Relaxed structures: Pnma PtSi(100) on Fd-3m YIr2(100)

4 cells of PtSi(100) on 3 of YIr2(100), with [010] along [001]; the film is strained by +4.2% and −5.0% in the plane and +0.6% along its normal. The learned potential PET-MAD placed the film on the substrate, for up to three pairs of terminations. DFT then relaxed up to 6 Å on each side of the interface, with the rest of the substrate held and the rest of the film rigid, and the same atoms of each slab alone.

The interface (42 Ir, 40 Pt, 40 Si and 21 Y atoms), relaxed in r2SCAN+rVV10:
143
Lattice="5.3129 5.3129 0 -10.6258 5.3129 0 0 0 40.32" pbc="T T F"
Ir -7.963 6.319 6.856
Ir -2.65 6.318 6.856
Ir 2.663 6.318 6.856
Y -5.31 5.204 7.408
Y 0.003 5.204 7.408
Y -5.31 10.517 7.408
Ir -3.946 2.599 8.409
Ir -1.358 2.605 8.408
Ir 1.366 2.599 8.409
Ir -6.671 7.918 8.408
Ir -3.946 7.912 8.409
Ir -1.358 7.918 8.408
Y -7.964 5.206 9.338
Y -2.651 5.206 9.338
Y 2.662 5.206 9.338
Ir 0.003 1.313 10.225
Ir -5.307 3.998 10.21
Ir 0.006 3.998 10.21
Ir -5.309 6.625 10.225
Ir 0.003 6.625 10.225
Ir -5.307 9.311 10.21
Y -2.654 2.619 11.191
Y -7.967 7.932 11.191
Y -2.654 7.932 11.191
Ir -9.298 5.313 12.135
Ir -6.641 5.313 12.135
Ir -3.985 5.313 12.135
Ir -1.328 5.313 12.135
Ir 1.328 5.313 12.135
Ir 3.985 5.313 12.135
Y -5.313 2.656 13.074
Y 0 2.656 13.074
Y -5.313 7.969 13.074
Ir -2.6 1.337 14.021
Ir -2.567 3.999 14.026
Ir 2.578 3.984 14.036
Ir -8.027 6.638 14.01
Ir -2.666 6.633 14.011
Ir -2.657 9.288 13.989
Y -5.32 5.323 14.927
Y 0.011 5.288 14.932
Y 0.012 0.039 14.954
Ir -3.934 2.736 15.812
Ir -6.692 7.911 15.847
Ir -4.039 7.995 15.828
Ir -1.309 8.006 15.863
Ir 1.326 2.638 15.989
Ir -1.314 2.671 16.011
Y 2.797 5.31 16.807
Y -7.983 5.195 16.862
Y -2.632 5.502 16.899
Ir 0.192 6.567 17.481
Ir -5.296 4.004 17.7
Ir -5.349 9.327 17.672
Ir -5.476 6.68 17.766
Ir 0.113 4.022 17.86
Ir 0.106 1.36 18.18
Y -2.818 2.814 18.819
Y -7.892 7.903 19.109
Si -6.476 5.195 19.418
Ir 1.673 5.483 19.436
Ir -8.841 4.822 19.494
Y -1.342 7.372 19.528
Si -4.401 7.911 19.475
Si 4.044 5.267 19.638
Ir -3.717 5.607 19.589
Si -0.115 3.062 20.012
Pt -1.681 1.674 21.366
Si -4.029 4.018 21.422
Pt -1.743 4.565 21.409
Pt -5.774 8.662 21.372
Pt 0.816 7.072 21.523
Pt -5.635 5.704 21.611
Pt 1.128 4.226 21.68
Pt -8.369 5.961 21.726
Pt -2.981 8.39 21.666
Si 0.015 0.218 22.197
Si -1.344 6.704 22.39
Si -7.835 8.098 22.384
Si -0.58 3.364 23.176
Si 2.132 6.035 23.242
Si -4.56 7.335 23.169
Si -7.107 4.668 23.257
Pt -0.958 1.187 24.207
Pt 1.709 3.849 24.321
Pt -2.064 4.98 24.285
Pt -4.942 5.18 24.251
Pt 0.532 7.584 24.314
Pt -2.327 7.822 24.292
Pt -6.066 8.955 24.264
Pt -8.682 6.303 24.391
Si -2.605 2.803 25.124
Si 0.075 5.43 25.169
Si -6.5 6.777 25.158
Si -3.92 9.446 25.174
Si 0.739 2.149 26.083
Si -5.902 3.477 26.083
Si 3.395 4.805 26.083
Si -3.246 6.133 26.083
Pt -1.467 1.709 26.99
Pt 1.19 4.366 26.99
Pt -5.451 5.694 26.99
Pt -2.795 8.35 26.99
Pt -1.642 4.541 27.093
Pt -8.284 5.869 27.093
Pt 1.014 7.197 27.093
Pt -5.627 8.526 27.093
Si -3.851 4.098 27.997
Si -10.492 5.427 27.997
Si -1.195 6.755 27.997
Si -7.836 8.083 27.997
Si -0.56 3.459 28.946
Si -7.202 4.787 28.946
Si 2.096 6.116 28.946
Si -4.545 7.444 28.946
Pt -1.015 1.255 29.775
Pt 1.642 3.912 29.775
Pt -4.999 5.24 29.775
Pt -2.343 7.897 29.775
Pt -4.821 2.409 29.893
Pt -2.164 5.066 29.893
Pt -8.805 6.394 29.893
Pt -6.149 9.051 29.893
Si -2.595 2.843 30.869
Si 0.061 5.499 30.869
Si -6.58 6.827 30.869
Si -3.924 9.484 30.869
Si 0.761 2.146 31.827
Si -5.88 3.474 31.827
Si 3.417 4.803 31.827
Si -3.224 6.131 31.827
Pt -1.4 1.65 32.61
Pt 1.257 4.306 32.61
Pt -5.384 5.635 32.61
Pt -2.728 8.291 32.61
Pt -1.624 4.53 32.717
Pt -8.265 5.858 32.717
Pt 1.032 7.186 32.717
Pt -5.609 8.515 32.717
Si -3.8 4.052 33.475
Si -10.441 5.38 33.475
Si -1.143 6.708 33.475
Si -7.785 8.037 33.475

The strained slab of Pnma PtSi(100) alone (40 Pt and 40 Si atoms), relaxed in r2SCAN+rVV10:
80
Lattice="5.3129 5.3129 0 -10.6258 5.3129 0 0 0 25.92" pbc="T T F"
Si 0.682 2.311 6.474
Si -5.959 3.639 6.475
Si 3.339 4.968 6.475
Si -3.302 6.296 6.475
Pt -1.471 1.829 7.268
Pt 1.186 4.486 7.268
Pt -5.455 5.814 7.268
Pt -2.799 8.47 7.268
Pt -1.73 4.712 7.412
Pt -8.371 6.041 7.412
Pt 0.927 7.369 7.412
Pt -5.714 8.697 7.412
Si 0.106 0.202 8.172
Si 2.763 2.858 8.172
Si -3.878 4.186 8.172
Si -1.222 6.843 8.172
Si -0.689 3.294 9.11
Si -7.33 4.622 9.11
Si 1.967 5.95 9.11
Si -4.674 7.279 9.11
Pt -1.186 0.993 10.097
Pt 1.47 3.649 10.097
Pt -5.171 4.977 10.097
Pt -2.514 7.634 10.097
Pt -2.363 4.758 10.248
Pt -9.004 6.086 10.248
Pt 0.294 7.415 10.248
Pt -6.347 8.743 10.248
Si -2.773 2.588 11.058
Si -0.116 5.245 11.058
Si -6.758 6.573 11.058
Si -4.101 9.229 11.058
Si 0.683 2.133 12.005
Si -5.958 3.461 12.005
Si 3.34 4.789 12.005
Si -3.301 6.118 12.005
Pt -1.522 1.693 12.912
Pt 1.134 4.35 12.912
Pt -5.507 5.678 12.912
Pt -2.85 8.335 12.912
Pt -1.698 4.525 13.015
Pt -8.339 5.853 13.015
Pt 0.959 7.182 13.015
Pt -5.682 8.51 13.015
Si 0.078 0.098 13.92
Si 2.735 2.754 13.92
Si -3.906 4.083 13.92
Si -1.25 6.739 13.92
Si -0.616 3.443 14.868
Si -7.257 4.772 14.868
Si 2.041 6.1 14.868
Si -4.6 7.428 14.868
Pt -1.07 1.24 15.698
Pt 1.587 3.896 15.698
Pt -5.055 5.224 15.698
Pt -2.398 7.881 15.698
Pt -2.219 5.05 15.815
Pt -8.861 6.378 15.815
Pt 0.437 7.707 15.815
Pt -6.204 9.035 15.815
Si -2.651 2.827 16.791
Si 0.006 5.483 16.791
Si -6.635 6.812 16.791
Si -3.979 9.468 16.791
Si 0.706 2.13 17.749
Si -5.936 3.459 17.749
Si 3.362 4.787 17.749
Si -3.279 6.115 17.749
Pt -1.455 1.634 18.532
Pt 1.202 4.29 18.532
Pt -5.44 5.619 18.532
Pt -2.783 8.275 18.532
Pt -1.679 4.514 18.639
Pt -8.321 5.843 18.639
Pt 0.977 7.171 18.639
Pt -5.664 8.499 18.639
Si -3.855 4.036 19.397
Si -10.496 5.364 19.397
Si -1.199 6.693 19.397
Si -7.84 8.021 19.397

The interface (42 Ir, 40 Pt, 40 Si and 21 Y atoms), relaxed in r2SCAN+rVV10:
143
Lattice="5.3129 5.3129 0 -10.6258 5.3129 0 0 0 40.32" pbc="T T F"
Y -0.001 2.655 6.994
Y -5.314 7.967 6.994
Y -0.001 7.967 6.994
Ir -7.965 4.071 7.84
Ir -2.652 4.071 7.84
Ir 2.661 4.071 7.84
Ir -7.967 6.548 7.841
Ir -2.654 6.548 7.841
Ir 2.659 6.548 7.841
Y -5.316 5.31 8.895
Y -0.003 5.31 8.895
Y 5.31 5.31 8.895
Ir -3.987 2.654 9.649
Ir 1.326 2.654 9.649
Ir -3.987 7.966 9.649
Ir -1.34 2.655 9.666
Ir -6.653 7.968 9.666
Ir -1.34 7.968 9.666
Y -7.971 5.312 10.68
Y -2.658 5.312 10.68
Y 2.655 5.312 10.68
Ir 0.001 1.332 11.572
Ir -5.312 3.974 11.575
Ir 0.001 3.973 11.575
Ir -5.312 6.645 11.572
Ir 0.001 6.645 11.572
Ir -5.312 9.286 11.575
Y -2.656 2.656 12.53
Y 2.656 2.656 12.53
Y -2.656 7.969 12.53
Ir -9.298 5.313 13.469
Ir -6.641 5.313 13.469
Ir -3.985 5.313 13.469
Ir -1.328 5.313 13.469
Ir 1.328 5.313 13.469
Ir 3.985 5.313 13.469
Y -0.04 2.615 14.377
Y -5.333 2.671 14.404
Y -5.312 7.985 14.439
Ir -2.661 4.014 15.346
Ir -2.645 6.648 15.327
Ir -7.935 6.665 15.305
Ir -2.608 1.33 15.362
Ir -8.023 4.028 15.379
Ir 2.754 4.031 15.392
Y 0.03 5.287 16.239
Y -5.492 5.305 16.364
Y -5.273 10.582 16.449
Ir 1.134 2.662 16.93
Ir -4.105 2.718 17.078
Ir -4.138 7.93 17.176
Ir -1.426 8.004 17.205
Ir -1.539 2.706 17.408
Ir -6.919 7.856 17.462
Y -2.746 5.507 18.181
Y 2.658 5.324 18.422
Y -8.016 4.77 18.878
Ir -0.099 6.642 18.932
Ir 0.059 1.324 19.009
Ir 0.123 4.003 18.966
Ir -5.368 6.422 19.061
Ir -5.109 3.871 19.212
Si 2.103 2.601 19.291
Ir -5.368 9.016 19.272
Si -3.036 2.767 19.439
Si -1.084 5.375 20.597
Si 5.094 5.334 20.865
Pt -3.472 7.853 21.141
Pt -2.277 1.311 21.213
Pt -3.305 4.929 21.167
Si -5.74 7.446 21.193
Pt 3.203 3.721 21.281
Pt -8.869 6.607 21.312
Pt -6.184 5.162 21.413
Pt -0.586 7.624 21.433
Pt 0.48 3.874 21.599
Si -1.753 3.376 22.194
Si -8.264 4.501 22.28
Si 1.015 6.074 22.264
Si -2.344 6.718 22.964
Si -4.943 4.048 23.101
Si 4.345 5.378 23.173
Si 1.818 2.735 23.26
Pt -2.726 4.526 24.064
Pt -9.374 5.824 24.066
Pt -0.058 7.162 24.139
Pt -3.796 8.324 24.148
Pt -6.653 8.519 24.076
Pt -2.495 1.68 24.151
Pt -6.514 5.609 24.201
Pt 0.184 4.319 24.267
Si -0.314 2.118 25.042
Si 2.397 4.787 25.048
Si -4.336 6.15 25.008
Si -1.657 8.757 25.054
Si -3.63 2.836 25.963
Si -0.973 5.492 25.963
Si -7.614 6.82 25.963
Si -4.958 9.477 25.963
Pt 0.806 1.068 26.87
Pt 3.462 3.724 26.87
Pt -3.179 5.053 26.87
Pt -0.522 7.709 26.87
Pt -2.026 1.243 26.973
Pt 0.63 3.9 26.973
Pt -6.011 5.228 26.973
Pt -3.354 7.884 26.973
Si -1.578 3.457 27.878
Si -8.219 4.785 27.878
Si 1.078 6.114 27.878
Si -5.563 7.442 27.878
Si 1.712 2.818 28.826
Si -4.929 4.146 28.826
Si 4.369 5.474 28.826
Si -2.272 6.803 28.826
Pt -2.727 4.599 29.656
Pt -9.368 5.927 29.656
Pt -0.07 7.255 29.656
Pt -6.711 8.584 29.656
Pt -2.548 1.768 29.773
Pt 0.109 4.425 29.773
Pt -6.532 5.753 29.773
Pt -3.876 8.409 29.773
Si -0.323 2.202 30.749
Si -6.964 3.53 30.749
Si 2.334 4.858 30.749
Si -4.307 6.186 30.749
Si -3.607 2.833 31.707
Si -0.951 5.49 31.707
Si -7.592 6.818 31.707
Si -4.936 9.474 31.707
Pt 0.873 1.009 32.49
Pt 3.53 3.665 32.49
Pt -3.112 4.993 32.49
Pt -0.455 7.65 32.49
Pt -2.008 1.232 32.597
Pt 0.649 3.889 32.597
Pt -5.993 5.217 32.597
Pt -3.336 7.874 32.597
Si -1.527 3.411 33.355
Si -8.168 4.739 33.355
Si 1.129 6.067 33.355
Si -5.512 7.396 33.355

The interface (42 Ir, 40 Pt, 40 Si and 21 Y atoms), relaxed in r2SCAN+rVV10:
143
Lattice="5.3129 5.3129 0 -10.6258 5.3129 0 0 0 40.32" pbc="T T F"
Ir -7.968 4.032 6.982
Ir -2.655 4.032 6.982
Ir 2.657 4.032 6.982
Ir -7.971 6.582 6.976
Ir -2.658 6.582 6.976
Ir 2.655 6.582 6.976
Y -0.002 0.003 7.562
Y -5.315 5.316 7.562
Y -0.002 5.316 7.562
Ir -4.027 2.655 8.69
Ir -1.291 2.657 8.697
Ir 1.286 2.655 8.69
Ir -6.604 7.97 8.697
Ir -4.027 7.968 8.69
Ir -1.291 7.97 8.697
Y -7.969 5.315 9.582
Y -2.656 5.315 9.582
Y 2.657 5.315 9.582
Ir 0.001 1.296 10.55
Ir -5.312 6.608 10.55
Ir 0.001 6.608 10.55
Ir -5.311 4.014 10.551
Ir 0.002 4.014 10.551
Ir -5.311 9.327 10.551
Y -2.657 2.657 11.489
Y 2.656 2.657 11.489
Y -2.657 7.97 11.489
Ir -9.298 5.313 12.455
Ir -6.641 5.313 12.455
Ir -3.985 5.313 12.455
Ir -1.328 5.313 12.455
Ir 1.328 5.313 12.455
Ir 3.985 5.313 12.455
Y -5.313 2.656 13.394
Y 0 2.656 13.394
Y -5.313 7.969 13.394
Ir 2.707 3.977 14.272
Ir -7.907 6.66 14.327
Ir 2.575 6.667 14.283
Ir -2.701 3.975 14.373
Ir -2.71 6.64 14.383
Ir -2.631 9.266 14.379
Y -5.274 5.326 15.244
Y -0.103 5.333 15.238
Y -5.279 10.603 15.195
Ir 1.324 2.685 16.107
Ir -1.327 2.565 16.169
Ir -3.993 2.595 16.301
Ir -1.327 7.862 16.289
Ir -3.964 7.992 16.341
Ir -6.619 8.069 16.263
Y 2.638 5.302 16.86
Y -7.958 5.396 17.043
Y -2.711 5.162 17.287
Ir 0.165 1.229 17.906
Ir -0.068 4.036 17.89
Ir -5.386 4.077 18.022
Ir -5.418 6.661 18.137
Ir 0.091 6.638 18.332
Ir -5.261 9.375 18.274
Y 2.393 3.013 19.006
Y -2.551 8.076 19.088
Y -2.149 2.065 19.157
Si -6.693 5.576 19.803
Si -4.816 2.963 20
Si -0.676 4.562 20.032
Pt -9.049 5.563 20.07
Si -5.365 7.941 20.157
Pt -2.974 4.238 20.897
Pt -0.7 6.549 21.287
Pt 0.432 2.732 21.397
Pt 3.177 5.383 21.374
Pt -3.574 7 21.51
Pt -7.309 7.737 21.543
Pt -6.216 4.053 21.601
Si -3.298 9.306 21.936
Si -1.84 2.322 22.08
Si 1.009 4.938 22.071
Si -5.656 6.204 22.38
Si -2.486 5.385 23.068
Si -9.127 6.689 23.073
Si -5.168 2.654 23.246
Si -6.493 9.35 23.158
Pt -2.971 3.107 24.037
Pt -4.289 9.778 24.012
Pt -0.313 5.728 24.064
Pt -0.175 2.865 24.222
Pt 2.501 5.537 24.224
Pt -6.965 7.116 24.239
Pt -6.764 4.24 24.288
Pt -4.119 6.862 24.27
Si -0.593 0.698 25.044
Si -1.907 7.347 25.043
Si 2.018 3.375 25.058
Si -4.541 4.682 25.061
Si -1.195 4.146 25.995
Si -7.836 5.474 25.995
Si 1.462 6.802 25.995
Si -5.179 8.13 25.995
Pt -3.4 3.706 26.902
Pt -10.041 5.034 26.902
Pt -0.744 6.362 26.902
Pt -7.385 7.691 26.902
Pt 0.409 2.553 27.005
Pt -6.232 3.881 27.005
Pt 3.066 5.21 27.005
Pt -3.576 6.538 27.005
Si -1.8 2.111 27.91
Si 0.857 4.767 27.91
Si -5.784 6.095 27.91
Si -3.128 8.752 27.91
Si -5.15 2.8 28.858
Si -2.494 5.456 28.858
Si -9.135 6.784 28.858
Si -6.478 9.441 28.858
Pt -2.948 3.252 29.688
Pt -0.291 5.909 29.688
Pt -6.932 7.237 29.688
Pt -4.276 9.893 29.688
Pt -0.113 3.078 29.805
Pt -6.754 4.406 29.805
Pt 2.544 5.735 29.805
Pt -4.097 7.063 29.805
Si -0.544 0.855 30.781
Si 2.113 3.511 30.781
Si -4.529 4.84 30.781
Si -1.872 7.496 30.781
Si -1.172 4.143 31.739
Si -7.814 5.471 31.739
Si 1.484 6.8 31.739
Si -5.157 8.128 31.739
Pt -3.333 3.647 32.522
Pt -0.676 6.303 32.522
Pt -7.318 7.631 32.522
Pt -4.661 10.288 32.522
Pt 0.427 2.542 32.629
Pt -6.214 3.87 32.629
Pt 3.084 5.199 32.629
Pt -3.557 6.527 32.629
Si -1.748 2.064 33.387
Si 0.908 4.721 33.387
Si -5.733 6.049 33.387
Si -3.077 8.705 33.387
